Relaxed structures from a DFT study of C at the asymmetric 82° grain boundary (-1 3 -2)/(-1 0 1) in C54 TiSi2

They can include metastable forms and reference structures, such as a clean host or a free molecule. Learned potentials proposed many of the starting structures, and made any amorphous part.

A form of the boundary (8 C, 120 Si and 60 Ti atoms), relaxed in r2SCAN:
188
Lattice="8.2465 0 -0.0063 0.0123 9.7648 -0.0062 2.1059 2.2851 31.6004" pbc="T T T"
Si 2.729 6.413 0.544
Si 5.529 6.378 0.49
Ti 8.253 6.397 0.523
Si 3.464 8.821 0.484
Ti 6.198 8.831 0.53
Si 0.687 8.85 0.545
Si 3.459 2.076 1.52
Si 1.388 4.522 1.542
Si 0.698 2.099 1.579
Ti 6.204 2.09 1.561
Ti 4.125 4.543 1.561
Si 6.863 4.546 1.572
Ti 2.084 0.213 2.606
Si 4.805 0.24 2.607
Si 7.611 0.2 2.559
Si 1.401 7.535 2.571
Ti 4.145 7.551 2.574
Si 6.885 7.57 2.624
Si 7.625 3.226 3.546
Si 4.803 3.235 3.631
Ti 2.089 3.269 3.639
Si 5.538 5.698 3.59
Si 2.73 5.737 3.667
Ti 8.257 5.719 3.717
Ti 6.22 1.348 4.643
Si 3.476 1.351 4.617
Si 5.556 8.656 4.627
Si 0.703 1.401 4.66
Si 2.783 8.708 4.698
Ti 8.286 8.704 4.715
Si 3.482 4.415 5.625
Ti 6.225 4.355 5.583
Si 0.731 4.484 5.769
Ti 4.225 6.823 5.776
Si 1.473 6.897 5.837
Si 6.884 6.859 5.803
Si 7.611 2.523 6.591
Ti 2.077 2.602 6.735
Si 4.789 2.585 6.674
Si 1.492 9.848 6.714
Ti 4.212 9.847 6.775
Si 6.969 9.872 6.778
C 5.949 5.708 7.126
C 4.297 7.91 7.601
Ti 1.986 5.673 8.044
Si 7.661 5.734 8.099
Ti 8.386 8.138 8.081
Si 4.557 6.194 8.325
Si 2.709 8.495 8.383
Si 3.6 3.743 8.5
Si 8.759 3.678 8.486
Ti 6.166 3.859 8.532
Si 2.763 1.228 8.637
Si 5.654 1.379 8.637
Si 5.747 8.573 8.61
Ti 8.292 1.27 8.721
C 8.693 6.481 9.576
C 8.316 9.222 10.162
Ti 2.08 2.858 10.49
Ti 4.164 10.02 10.487
Si 4.889 2.748 10.608
Si 7.589 2.805 10.636
Si 6.751 5.076 10.642
Ti 4.057 5.188 10.564
Si 7.525 7.521 10.596
Ti 1.932 7.701 10.623
Si 1.343 5.251 10.734
Si 4.691 7.585 10.706
Si 6.82 10.3 10.674
Si 1.56 10.223 10.826
Ti 6.211 6.556 12.603
Ti 8.266 8.991 12.646
Si 3.43 1.598 12.662
Ti 6.19 1.682 12.735
Si 8.95 1.69 12.744
Si 2.802 4.037 12.693
Si 5.42 4.099 12.706
Ti 8.239 4.121 12.681
Si 3.37 6.481 12.691
Si 2.808 8.92 12.717
Si 5.483 8.984 12.67
Si 8.979 6.542 12.768
Ti 4.132 2.924 14.749
Ti 4.143 7.801 14.745
Si 6.94 7.812 14.749
Si 1.356 2.93 14.784
Si 6.922 2.952 14.789
Ti 2.077 5.368 14.763
Si 4.856 5.366 14.776
Si 7.527 5.381 14.774
Si 1.356 7.822 14.785
Si 4.887 10.25 14.774
Ti 2.095 10.259 14.753
Si 7.532 10.258 14.762
Si 2.808 1.772 16.841
Si 5.453 1.78 16.83
Si 8.985 4.208 16.818
Si 2.814 6.649 16.83
Si 5.485 6.664 16.828
Ti 8.264 6.662 16.84
Si 3.419 9.078 16.815
Si 8.985 9.1 16.819
Ti 8.245 1.77 16.851
Si 3.4 4.218 16.854
Ti 6.198 4.229 16.858
Ti 6.208 9.106 16.855
Si 1.361 5.487 18.835
Si 4.857 3.046 18.934
Si 7.532 3.11 18.886
Si 6.971 5.549 18.912
Ti 2.101 7.909 18.922
Si 4.921 7.931 18.898
Si 7.538 7.993 18.911
Si 1.39 10.34 18.859
Ti 4.151 10.348 18.868
Si 6.91 10.432 18.941
Ti 2.075 3.039 18.958
Ti 4.129 5.474 19.001
Si 8.781 1.807 20.777
Si 3.521 1.73 20.93
Si 5.65 4.445 20.898
Si 8.997 6.778 20.869
Ti 8.408 4.329 20.98
Si 2.815 4.508 21.008
Ti 6.284 6.842 21.039
Si 3.59 6.953 20.962
Si 2.752 9.225 20.967
Si 5.452 9.282 20.995
Ti 6.176 2.01 21.117
Ti 8.261 9.172 21.113
C 2.025 2.808 21.441
C 1.648 5.549 22.028
Ti 2.048 10.76 22.882
Si 4.594 3.457 22.993
Si 4.687 10.651 22.966
Si 7.577 10.802 22.966
Ti 4.174 8.171 23.071
Si 6.74 8.287 23.103
Si 1.582 8.352 23.117
Si 7.631 3.535 23.22
Si 5.783 5.836 23.279
Ti 1.954 3.891 23.522
Si 2.68 6.296 23.505
Ti 8.354 6.357 23.56
C 6.044 4.12 24.003
C 4.392 6.322 24.477
Si 3.372 2.157 24.826
Ti 6.128 2.183 24.829
Si 8.849 2.181 24.89
Si 5.552 9.445 24.93
Ti 8.264 9.428 24.869
Si 2.729 9.507 25.012
Si 8.868 5.133 25.766
Si 3.456 5.171 25.801
Ti 6.116 5.207 25.828
Si 9.609 7.546 25.835
Si 6.859 7.615 25.979
Ti 4.115 7.675 26.021
Ti 2.055 3.326 26.889
Si 7.558 3.322 26.905
Si 9.638 10.629 26.944
Si 4.784 3.374 26.976
Ti 4.12 10.682 26.96
Si 6.864 10.679 26.986
Ti 2.084 6.311 27.886
Si 7.611 6.293 27.936
Si 4.802 6.332 28.013
Si 5.537 8.795 27.973
Ti 8.251 8.761 27.964
Si 2.715 8.804 28.057
Si 3.456 4.46 28.98
Ti 6.196 4.479 29.03
Si 8.94 4.495 29.032
Si 2.73 11.829 29.045
Si 5.536 11.79 28.996
Ti 8.256 11.817 28.997
Si 3.478 7.484 30.031
Ti 6.216 7.487 30.042
Ti 4.137 9.94 30.043
Si 9.642 9.931 30.024
Si 8.952 7.508 30.061
Si 6.882 9.954 30.083
Ti 4.143 3.198 31.074
Si 6.877 3.209 31.119
Si 9.653 3.18 31.058
Ti 2.088 5.633 31.081
Si 7.612 5.617 31.059
Si 4.812 5.651 31.113

A form of the boundary (8 C, 120 Si and 60 Ti atoms), relaxed in r2SCAN:
188
Lattice="8.2465 0 -0.0034 0.0123 9.7648 -0.0105 2.2241 2.0886 31.7474" pbc="T T T"
Si 2.747 6.403 0.533
Si 5.527 6.371 0.484
Ti 8.261 6.39 0.511
Si 0.689 8.841 0.531
Si 3.467 8.818 0.485
Ti 6.198 8.826 0.513
Si 3.451 2.087 1.533
Si 1.401 4.524 1.539
Si 0.677 2.114 1.596
Ti 6.189 2.103 1.571
Ti 4.132 4.539 1.574
Si 6.867 4.558 1.588
Si 7.59 0.203 2.543
Ti 2.069 0.22 2.586
Si 4.802 0.234 2.598
Si 1.42 7.526 2.55
Ti 4.157 7.539 2.587
Si 6.889 7.55 2.606
Ti 2.075 3.272 3.641
Si 7.587 3.259 3.604
Si 5.544 5.674 3.633
Si 4.799 3.281 3.676
Si 2.753 5.724 3.68
Ti 8.288 5.699 3.674
Si 0.669 1.404 4.648
Si 3.453 1.362 4.598
Ti 6.204 1.377 4.63
Si 5.564 8.674 4.607
Ti 8.305 8.684 4.633
Si 2.787 8.681 4.666
Si 3.435 4.435 5.716
Si 0.703 4.446 5.791
Ti 6.183 4.441 5.753
Si 1.444 6.832 5.788
Ti 4.19 6.863 5.804
Si 6.918 6.881 5.791
Si 7.578 2.502 6.634
Si 1.463 9.79 6.567
Si 4.756 2.576 6.665
Si 6.932 9.826 6.669
Ti 4.182 9.865 6.672
Ti 2.086 2.512 6.792
Si 5.628 7.97 7.644
Si 7.612 5.544 7.889
Ti 2.036 5.626 8.024
Si 4.735 5.652 7.977
Ti 8.353 8.002 7.959
Si 2.784 8.137 7.974
Si 5.549 1.283 8.554
Si 3.612 3.602 8.585
Si 8.804 3.598 8.592
Si 2.704 0.915 8.686
Ti 8.263 1.146 8.737
Ti 6.212 3.674 8.666
C 1.358 9.259 9.139
C 6.209 8.288 9.412
C 8.645 6.427 9.533
C 6.378 9.741 9.562
Ti 2.054 7.647 10.45
Ti 2.14 2.756 10.55
Ti 4.119 5.105 10.585
Si 4.827 7.475 10.636
Ti 4.365 9.984 10.614
Si 4.91 2.676 10.695
Si 7.592 2.738 10.705
Si 6.838 5.074 10.671
Si 1.368 5.194 10.687
Si 7.52 7.499 10.691
Si 1.492 10.087 10.863
Si 7.241 10.191 11.061
Si 3.473 1.499 12.727
Si 2.85 3.939 12.733
Si 5.499 4.017 12.747
Ti 8.309 4.03 12.737
Si 3.475 6.369 12.727
Ti 6.267 6.425 12.725
Si 2.872 8.816 12.726
Si 5.545 8.865 12.746
Si 9.065 6.43 12.796
Ti 8.347 8.85 12.763
Ti 6.216 1.614 12.875
Si 9.032 1.601 12.875
Ti 4.202 2.82 14.812
Ti 2.146 5.274 14.804
Si 4.933 5.262 14.843
Si 7.604 5.291 14.844
Si 1.432 7.706 14.839
Ti 4.203 7.691 14.789
Si 6.983 7.713 14.843
Ti 2.154 10.147 14.803
Si 1.432 2.837 14.884
Si 6.993 2.869 14.885
Si 4.943 10.143 14.854
Si 7.581 10.157 14.854
Si 2.889 1.662 16.897
Si 5.527 1.677 16.896
Ti 8.316 1.672 16.947
Si 3.487 4.107 16.908
Si 9.038 4.114 16.912
Si 2.866 6.528 16.906
Ti 8.324 6.546 16.946
Si 5.537 6.557 16.908
Si 3.477 8.95 16.866
Ti 6.268 8.999 16.938
Si 9.038 8.982 16.867
Ti 6.267 4.128 16.962
Si 1.438 10.218 18.876
Ti 4.253 10.205 18.875
Ti 2.123 2.969 18.988
Si 4.924 2.954 19.004
Si 7.598 3.003 19.025
Si 1.405 5.389 18.954
Ti 4.203 5.394 19.026
Si 6.995 5.45 19.023
Ti 2.161 7.789 19.014
Si 4.97 7.803 19.004
Si 7.619 7.881 19.018
Si 6.997 10.321 19.024
Si 3.229 1.629 20.69
Si 8.978 1.732 20.887
Si 2.878 9.081 21.045
Ti 6.104 1.835 21.136
Si 2.95 4.321 21.06
Si 5.643 4.345 21.114
Si 9.102 6.626 21.063
Si 3.631 6.745 21.079
Si 5.56 9.143 21.055
Ti 6.351 6.714 21.166
Ti 8.33 9.064 21.2
Ti 8.416 4.173 21.301
C 4.092 2.079 22.189
C 1.825 5.393 22.218
C 4.261 3.531 22.338
C 9.112 2.561 22.612
Ti 2.207 10.673 23.013
Ti 4.258 8.145 23.084
Si 7.766 10.904 23.065
Si 1.666 8.222 23.158
Si 6.857 8.217 23.166
Si 4.921 10.537 23.196
Ti 8.433 6.193 23.727
Si 7.685 3.682 23.776
Ti 2.117 3.818 23.792
Si 5.734 6.168 23.774
Si 2.858 6.276 23.861
Si 4.842 3.849 24.106
Ti 8.384 9.307 24.958
Si 3.538 1.993 25.082
Ti 6.288 1.955 25.078
Si 5.714 9.244 25.086
Si 2.892 9.318 25.116
Si 9.007 2.029 25.183
Ti 6.28 4.956 25.947
Si 3.552 4.938 25.96
Si 9.026 4.987 25.962
Ti 4.287 7.379 25.997
Si 7.035 7.385 26.035
Si 9.767 7.373 25.959
Ti 2.165 3.135 27.118
Si 4.905 3.145 27.143
Si 7.683 3.138 27.085
Ti 4.266 10.443 27.121
Si 9.8 10.415 27.103
Si 7.017 10.457 27.152
Ti 2.181 6.12 28.077
Si 4.926 6.145 28.117
Si 7.717 6.095 28.071
Si 5.671 8.539 28.074
Ti 8.395 8.547 28.109
Si 2.883 8.561 28.147
Si 3.58 4.269 29.144
Ti 6.312 4.28 29.164
Si 9.049 4.293 29.2
Si 2.88 11.617 29.208
Si 5.668 11.586 29.152
Ti 8.401 11.599 29.165
Si 3.603 7.261 30.163
Ti 6.338 7.28 30.176
Si 9.069 7.296 30.211
Ti 4.28 9.717 30.179
Si 7.019 9.732 30.218
Si 9.793 9.705 30.155
Ti 4.272 2.994 31.237
Si 9.781 2.979 31.219
Ti 2.208 5.429 31.24
Si 7.723 5.417 31.217
Si 7.003 3.001 31.265
Si 4.943 5.449 31.267

A form of the boundary (8 C, 120 Si and 60 Ti atoms), relaxed in r2SCAN:
188
Lattice="8.2465 0 0.0005 0.0123 9.7648 -0.0103 1.9826 2.005 31.7034" pbc="T T T"
Si 2.74 6.404 0.542
Si 5.528 6.373 0.483
Ti 8.26 6.393 0.512
Si 0.687 8.846 0.534
Si 3.467 8.819 0.485
Ti 6.199 8.828 0.519
Si 3.452 2.083 1.536
Si 1.392 4.517 1.539
Si 0.677 2.108 1.595
Ti 6.191 2.098 1.57
Ti 4.134 4.535 1.569
Si 6.867 4.551 1.579
Si 1.414 7.538 2.548
Ti 2.07 0.229 2.607
Si 4.798 0.24 2.609
Si 7.591 0.209 2.558
Ti 4.155 7.538 2.576
Si 6.897 7.557 2.605
Si 7.583 3.257 3.609
Si 2.724 5.714 3.638
Si 5.571 5.65 3.568
Ti 2.065 3.259 3.654
Si 4.792 3.264 3.681
Ti 8.285 5.708 3.663
Si 3.47 1.352 4.639
Ti 6.211 1.369 4.65
Si 5.586 8.69 4.594
Si 0.68 1.403 4.695
Si 2.773 8.709 4.675
Ti 8.312 8.704 4.668
Ti 4.18 6.839 5.597
Si 3.423 4.426 5.702
Si 6.943 6.882 5.712
Si 0.665 4.478 5.79
Ti 6.128 4.491 5.757
Si 1.453 6.838 5.781
Si 7.555 2.537 6.627
Si 4.764 2.551 6.718
Si 1.535 9.778 6.71
Ti 4.233 9.763 6.732
Si 6.993 9.846 6.74
Ti 2.043 2.558 6.774
C 4.292 7.589 7.522
Si 4.656 5.73 7.902
Si 7.504 5.682 7.918
Ti 8.446 8.022 7.986
Ti 1.941 5.614 8.061
Si 5.906 8.229 8.108
Si 2.785 8.309 8.377
Si 2.795 1.105 8.638
Si 5.636 1.297 8.622
Si 3.54 3.634 8.554
Si 8.697 3.656 8.554
Ti 6.12 3.76 8.627
Ti 8.274 1.198 8.732
C 8.42 6.369 9.632
C 5.833 8.433 9.912
C 8.455 9.139 10.138
Ti 2.036 2.766 10.496
Si 4.876 2.628 10.642
Ti 4.051 5.071 10.582
Si 6.847 5.096 10.642
Ti 1.89 7.599 10.624
Ti 4.133 9.921 10.56
Si 6.776 10.027 10.584
Si 7.498 2.693 10.665
Si 1.276 5.176 10.718
Si 7.366 7.569 10.66
Si 4.572 7.481 10.88
Si 1.577 10.131 10.877
Si 3.411 1.456 12.707
Ti 6.163 1.505 12.722
Si 2.753 3.89 12.718
Si 5.399 3.943 12.726
Ti 8.211 4.002 12.723
Ti 6.154 6.385 12.736
Ti 8.243 8.876 12.699
Si 8.908 1.571 12.774
Si 3.314 6.297 12.785
Si 8.926 6.431 12.799
Si 2.775 8.761 12.752
Si 5.449 8.828 12.805
Si 1.3 2.782 14.829
Ti 4.079 2.773 14.79
Si 6.869 2.798 14.803
Ti 2.018 5.215 14.801
Si 4.821 5.218 14.819
Si 7.475 5.239 14.828
Si 1.313 7.677 14.838
Ti 4.088 7.666 14.816
Si 6.884 7.683 14.817
Ti 2.054 10.114 14.796
Si 4.828 10.11 14.833
Si 7.503 10.118 14.809
Si 2.741 1.619 16.896
Si 5.416 1.626 16.872
Ti 8.19 1.623 16.909
Si 3.359 4.054 16.888
Ti 6.155 4.071 16.89
Si 8.93 4.059 16.867
Si 2.768 6.497 16.878
Si 5.422 6.519 16.887
Ti 8.225 6.522 16.904
Si 3.374 8.938 16.902
Ti 6.164 8.964 16.915
Si 8.943 8.954 16.876
Si 4.795 2.908 18.9
Si 1.317 5.305 18.906
Si 6.929 5.44 18.92
Si 1.336 10.166 18.932
Ti 2.001 2.86 19.006
Si 7.468 2.976 18.953
Ti 4.09 5.352 18.969
Ti 2.032 7.734 18.983
Si 4.844 7.793 18.98
Si 7.49 7.847 18.988
Ti 4.08 10.232 18.983
Si 6.833 10.281 18.998
Si 8.666 1.605 20.828
Si 5.672 4.255 20.825
Si 2.877 4.167 21.046
Si 8.967 6.561 20.987
Si 2.746 9.043 21.04
Si 3.467 1.709 21.122
Ti 6.11 1.815 21.146
Ti 8.354 4.137 21.081
Si 3.396 6.64 21.063
Ti 6.192 6.665 21.123
Si 5.368 9.108 21.063
Ti 8.207 8.971 21.209
C 1.788 2.597 21.567
C 4.41 3.304 21.793
C 1.823 5.368 22.074
Ti 1.97 10.538 22.974
Ti 4.123 7.977 23.078
Si 4.607 10.439 23.083
Si 7.448 10.631 23.068
Si 1.546 8.08 23.151
Si 6.704 8.102 23.151
Si 7.458 3.428 23.329
Si 4.337 3.507 23.597
Ti 8.302 6.122 23.645
Ti 1.797 3.715 23.72
Si 5.587 6.007 23.804
Si 2.74 6.054 23.788
C 5.951 4.147 24.183
Ti 8.201 9.179 24.931
Si 3.251 1.89 24.965
Ti 6.011 1.973 24.974
Si 8.708 1.958 24.995
Si 5.479 9.185 24.988
Si 2.688 9.2 25.079
Si 8.791 4.899 25.924
Ti 4.116 7.245 25.948
Si 9.578 7.259 25.915
Si 3.3 4.854 25.993
Si 6.82 7.311 26.003
Ti 6.063 4.897 26.109
Ti 1.932 3.033 27.038
Si 7.47 3.028 27.031
Si 9.563 10.333 27.01
Si 4.658 3.047 27.112
Ti 4.032 10.367 27.055
Si 6.773 10.384 27.066
Ti 1.958 6.029 28.042
Si 5.452 8.473 28.025
Si 7.519 6.022 28.067
Si 4.672 6.086 28.137
Si 2.66 8.48 28.096
Ti 8.178 8.478 28.051
Si 3.346 4.179 29.1
Ti 6.088 4.198 29.13
Si 2.652 11.527 29.147
Si 5.445 11.496 29.096
Ti 8.174 11.508 29.098
Si 8.829 4.199 29.158
Si 3.376 7.186 30.127
Ti 6.109 7.202 30.136
Ti 4.053 9.638 30.135
Si 9.566 9.628 30.11
Si 8.851 7.219 30.166
Si 6.791 9.653 30.169
Ti 4.045 2.909 31.186
Si 6.776 2.917 31.22
Si 9.556 2.89 31.171
Ti 1.984 5.343 31.193
Si 7.504 5.332 31.164
Si 4.715 5.364 31.223

A form of the boundary (8 C, 120 Si and 60 Ti atoms), relaxed in r2SCAN:
188
Lattice="8.2465 0 0.0073 0.0123 9.7648 0.0014 1.9374 1.8936 31.503" pbc="T T T"
Si 2.74 6.407 0.543
Si 5.525 6.376 0.489
Ti 8.257 6.394 0.517
Si 0.687 8.847 0.54
Si 3.465 8.823 0.489
Ti 6.198 8.827 0.52
Si 3.453 2.082 1.53
Si 1.396 4.523 1.541
Si 0.685 2.105 1.587
Ti 6.192 2.097 1.565
Ti 4.13 4.538 1.564
Si 6.863 4.555 1.585
Si 7.6 0.2 2.546
Ti 2.072 0.217 2.592
Si 4.804 0.232 2.601
Si 1.417 7.53 2.558
Ti 4.155 7.544 2.589
Si 6.884 7.563 2.618
Si 7.595 3.249 3.581
Ti 2.08 3.271 3.643
Si 5.542 5.683 3.609
Si 4.8 3.27 3.666
Si 2.745 5.731 3.682
Ti 8.278 5.702 3.665
Si 3.461 1.359 4.604
Ti 6.212 1.366 4.625
Si 5.565 8.676 4.616
Si 0.689 1.389 4.659
Si 2.772 8.699 4.683
Ti 8.3 8.683 4.667
Si 0.686 4.448 5.748
Si 3.462 4.446 5.682
Ti 6.192 4.438 5.691
Si 1.445 6.814 5.791
Ti 4.174 6.89 5.814
Si 6.911 6.87 5.776
Si 7.568 2.501 6.579
Si 4.791 2.558 6.641
Ti 2.061 2.547 6.732
Si 1.438 9.817 6.653
Si 6.934 9.825 6.719
Ti 4.198 9.852 6.689
Si 5.663 8.055 7.805
Si 7.481 5.654 7.912
Si 4.721 5.726 8.001
Si 2.855 8.075 7.957
Ti 8.394 8.056 7.98
Ti 1.993 5.599 8.069
Si 5.627 1.26 8.548
Si 3.59 3.546 8.486
Si 8.696 3.628 8.494
Si 2.736 1.018 8.59
Ti 6.135 3.708 8.582
Ti 8.266 1.18 8.671
C 3.532 6.68 9.264
C 8.561 6.371 9.484
C 5.895 8.276 9.658
C 8.453 9.104 10.048
Ti 2.035 2.752 10.406
Ti 1.949 7.511 10.434
Ti 4.167 9.86 10.435
Si 6.762 9.933 10.444
Ti 3.937 5.019 10.528
Si 7.397 7.446 10.528
Si 4.852 2.566 10.555
Si 7.48 2.615 10.607
Si 6.7 4.96 10.636
Si 1.147 5.097 10.68
Si 4.653 7.395 10.718
Si 1.604 10.077 10.747
Si 3.4 1.408 12.606
Ti 6.159 1.454 12.616
Si 2.725 3.846 12.648
Ti 8.177 3.95 12.649
Ti 6.135 6.346 12.627
Si 2.783 8.727 12.627
Ti 8.235 8.827 12.566
Si 8.922 1.524 12.663
Si 5.371 3.89 12.666
Si 3.313 6.286 12.686
Si 8.915 6.377 12.72
Si 5.437 8.793 12.69
Si 1.281 2.739 14.735
Ti 4.061 2.735 14.7
Si 6.855 2.747 14.712
Ti 2.003 5.184 14.711
Si 4.799 5.18 14.726
Si 7.454 5.199 14.731
Si 1.314 7.649 14.732
Ti 4.083 7.634 14.7
Si 6.879 7.646 14.707
Ti 2.049 10.076 14.684
Si 4.828 10.076 14.724
Si 7.504 10.077 14.701
Si 2.692 1.582 16.81
Si 5.369 1.582 16.787
Ti 8.147 1.583 16.827
Si 3.318 4.012 16.805
Ti 6.114 4.025 16.811
Si 8.883 4.01 16.78
Si 2.742 6.459 16.78
Si 5.397 6.478 16.785
Ti 8.194 6.474 16.801
Si 3.342 8.911 16.8
Ti 6.135 8.923 16.812
Si 8.916 8.919 16.777
Si 4.759 2.865 18.822
Si 1.281 5.281 18.791
Si 6.884 5.372 18.825
Si 4.825 7.769 18.846
Si 1.274 10.134 18.849
Ti 1.961 2.831 18.946
Si 7.413 2.931 18.884
Ti 4.061 5.312 18.884
Ti 2.019 7.708 18.863
Si 7.471 7.813 18.863
Ti 4.037 10.204 18.896
Si 6.796 10.25 18.905
Si 8.592 1.581 20.765
Si 5.543 4.263 20.794
Si 9.049 6.562 20.832
Si 3.496 6.698 20.876
Si 2.716 9.044 20.905
Si 2.799 4.212 20.984
Ti 6.259 6.64 20.983
Si 5.344 9.092 20.956
Si 3.434 1.725 21.068
Ti 6.03 1.798 21.077
Ti 8.247 4.148 21.077
Ti 8.161 8.907 21.106
C 1.743 2.555 21.464
C 4.301 3.383 21.853
C 1.636 5.287 22.028
C 6.664 4.978 22.248
Ti 1.93 10.478 22.84
Ti 4.061 7.951 22.93
Si 7.46 10.641 22.922
Si 1.5 8.03 23.018
Si 6.606 8.113 23.026
Si 4.569 10.399 22.963
Ti 8.203 6.059 23.443
Ti 1.802 3.602 23.531
Si 5.475 5.932 23.511
Si 7.342 3.584 23.555
Si 2.716 6.004 23.6
Si 4.534 3.604 23.707
Si 3.262 1.833 24.793
Ti 5.999 1.806 24.823
Ti 8.136 9.111 24.78
Si 8.758 1.841 24.859
Si 5.405 9.101 24.87
Si 2.628 9.158 24.932
Si 3.285 4.788 25.736
Ti 6.022 4.768 25.697
Si 8.751 4.844 25.721
Ti 4.004 7.22 25.821
Si 6.734 7.213 25.83
Si 9.51 7.21 25.764
Ti 1.896 2.975 26.845
Si 7.424 2.959 26.828
Si 4.632 2.982 26.896
Ti 3.984 10.292 26.887
Si 6.735 10.299 26.908
Si 9.507 10.27 26.853
Si 7.451 5.928 27.83
Ti 1.919 5.956 27.847
Si 5.396 8.389 27.846
Si 4.654 5.975 27.902
Si 2.601 8.41 27.931
Ti 8.117 8.388 27.869
Si 3.312 4.096 28.894
Ti 6.041 4.114 28.922
Si 5.392 11.426 28.91
Ti 8.124 11.441 28.92
Si 8.779 4.128 28.954
Si 2.596 11.458 28.965
Si 3.334 7.103 29.927
Ti 6.066 7.12 29.948
Ti 4.004 9.561 29.947
Si 9.511 9.553 29.924
Si 8.8 7.135 29.971
Si 6.743 9.576 29.981
Ti 3.999 2.832 30.992
Si 6.731 2.835 31.023
Si 9.51 2.811 30.972
Ti 1.939 5.264 30.995
Si 4.672 5.282 31.023
Si 7.457 5.251 30.969

The clean boundary (120 Si and 60 Ti atoms), relaxed in r2SCAN:
180
Lattice="8.2465 0 0 0.0123 9.7648 0 2.2065 1.3956 31.2951" pbc="T T T"
Si 2.743 6.404 0.533
Si 5.527 6.369 0.483
Ti 8.26 6.388 0.511
Si 0.688 8.841 0.532
Si 3.468 8.819 0.48
Ti 6.195 8.825 0.513
Si 3.459 2.087 1.534
Si 1.398 4.527 1.549
Si 0.685 2.111 1.595
Ti 6.192 2.1 1.574
Ti 4.13 4.543 1.58
Si 6.863 4.561 1.598
Si 7.6 0.198 2.531
Ti 2.077 0.215 2.581
Si 4.8 0.227 2.602
Si 1.42 7.525 2.55
Ti 4.153 7.537 2.577
Si 6.877 7.558 2.604
Ti 2.086 3.271 3.641
Si 7.586 3.268 3.618
Si 5.534 5.695 3.649
Si 4.809 3.276 3.685
Si 2.747 5.734 3.695
Ti 8.271 5.717 3.666
Si 0.697 1.374 4.629
Si 3.478 1.351 4.601
Ti 6.212 1.351 4.601
Si 5.547 8.659 4.629
Ti 8.292 8.689 4.643
Si 2.777 8.691 4.673
Si 3.466 4.437 5.706
Si 0.697 4.48 5.772
Ti 6.177 4.479 5.766
Si 1.433 6.878 5.797
Si 6.892 6.917 5.785
Ti 4.155 6.888 5.874
Si 7.601 2.534 6.518
Si 1.47 9.765 6.626
Si 4.791 2.51 6.663
Ti 2.067 2.55 6.728
Ti 4.211 9.791 6.699
Si 6.919 9.804 6.681
Ti 2.112 5.579 7.901
Si 7.546 5.668 7.856
Si 2.794 8.069 8.028
Ti 8.335 8.094 8.035
Si 4.809 5.701 8.07
Si 5.625 8.036 8.063
Si 2.723 0.953 8.518
Ti 8.309 1.26 8.525
Si 3.587 3.499 8.512
Si 5.693 1.102 8.567
Ti 6.219 3.587 8.552
Si 8.801 3.691 8.576
Si 1.329 9.629 10.333
Ti 4.168 9.624 10.253
Si 7.013 9.601 10.297
Ti 2.086 2.401 10.433
Si 4.844 7.221 10.41
Si 7.815 7.164 10.409
Ti 2.204 7.278 10.434
Si 4.899 2.357 10.522
Ti 4.205 4.827 10.49
Si 6.923 4.808 10.543
Si 1.534 4.893 10.522
Si 7.522 2.399 10.565
Si 3.469 1.189 12.48
Ti 6.276 1.199 12.534
Si 9.068 1.219 12.506
Si 2.886 3.652 12.542
Si 3.463 6.108 12.542
Si 9.044 6.146 12.541
Ti 6.268 6.155 12.478
Si 2.839 8.541 12.515
Si 5.53 8.559 12.464
Ti 8.285 8.564 12.526
Si 5.537 3.671 12.581
Ti 8.353 3.694 12.551
Si 1.41 2.49 14.607
Ti 4.195 2.487 14.6
Si 6.977 2.493 14.619
Ti 2.134 4.938 14.613
Si 4.912 4.94 14.622
Si 7.593 4.934 14.62
Si 1.419 7.393 14.618
Ti 4.2 7.388 14.599
Si 6.988 7.385 14.607
Ti 2.153 9.825 14.59
Si 4.93 9.823 14.597
Si 7.616 9.824 14.618
Si 2.849 1.337 16.677
Si 5.535 1.337 16.698
Ti 8.312 1.335 16.705
Si 3.478 3.776 16.688
Ti 6.266 3.772 16.696
Si 9.046 3.768 16.677
Si 2.873 6.226 16.675
Si 5.553 6.221 16.673
Ti 8.331 6.223 16.682
Si 3.488 8.667 16.677
Ti 6.27 8.673 16.696
Si 9.055 8.671 16.688
Ti 2.113 7.466 18.744
Si 4.928 7.489 18.714
Ti 2.18 2.596 18.769
Si 4.936 2.601 18.831
Si 7.627 2.619 18.781
Si 1.422 5.015 18.754
Ti 4.197 5.005 18.817
Si 7.002 5.052 18.754
Si 7.579 7.508 18.753
Si 1.397 9.941 18.789
Ti 4.189 9.961 18.761
Si 6.996 9.971 18.815
Si 2.944 8.762 20.73
Ti 6.26 6.333 20.805
Si 8.932 6.268 20.773
Si 3.542 6.352 20.753
Si 5.566 8.803 20.773
Si 5.621 3.939 20.885
Ti 8.261 3.883 20.861
Si 2.65 3.997 20.887
Ti 8.379 8.759 20.862
Ti 6.297 1.536 21.042
Si 9.136 1.532 20.962
Si 3.453 1.559 20.998
Si 1.665 7.469 22.719
Ti 4.246 7.573 22.743
Si 4.772 10.059 22.729
Si 6.878 7.661 22.783
Ti 2.156 9.901 22.77
Si 7.742 10.207 22.777
Si 4.84 3.124 23.232
Si 5.656 5.46 23.225
Ti 2.131 3.067 23.261
Si 7.672 3.091 23.267
Si 2.919 5.493 23.439
Ti 8.354 5.581 23.395
Si 3.547 1.356 24.614
Ti 6.254 1.369 24.597
Ti 8.398 8.61 24.567
Si 5.675 8.65 24.632
Si 8.995 1.396 24.669
Si 2.865 8.626 24.777
Ti 6.311 4.272 25.422
Si 3.573 4.243 25.51
Si 9.033 4.283 25.498
Ti 4.288 6.681 25.529
Si 9.768 6.681 25.523
Si 7 6.723 25.589
Si 7.688 2.469 26.622
Ti 2.173 2.472 26.652
Si 4.919 2.502 26.666
Ti 4.253 9.809 26.694
Si 6.988 9.81 26.695
Si 9.769 9.786 26.666
Ti 2.195 5.444 27.63
Si 7.719 5.426 27.6
Si 4.931 5.465 27.646
Si 5.656 7.884 27.61
Si 2.879 7.893 27.677
Ti 8.379 7.889 27.654
Si 3.589 3.602 28.691
Ti 6.312 3.623 28.718
Si 9.045 3.635 28.745
Si 5.665 10.933 28.693
Ti 8.388 10.946 28.714
Si 2.865 10.962 28.764
Si 3.603 6.6 29.697
Ti 6.336 6.617 29.715
Si 9.067 6.633 29.746
Si 9.78 9.049 29.7
Ti 4.273 9.06 29.721
Si 7.007 9.074 29.761
Ti 4.27 2.335 30.782
Si 6.997 2.341 30.815
Si 9.778 2.319 30.763
Ti 2.206 4.773 30.784
Si 4.938 4.792 30.812
Si 7.722 4.757 30.762
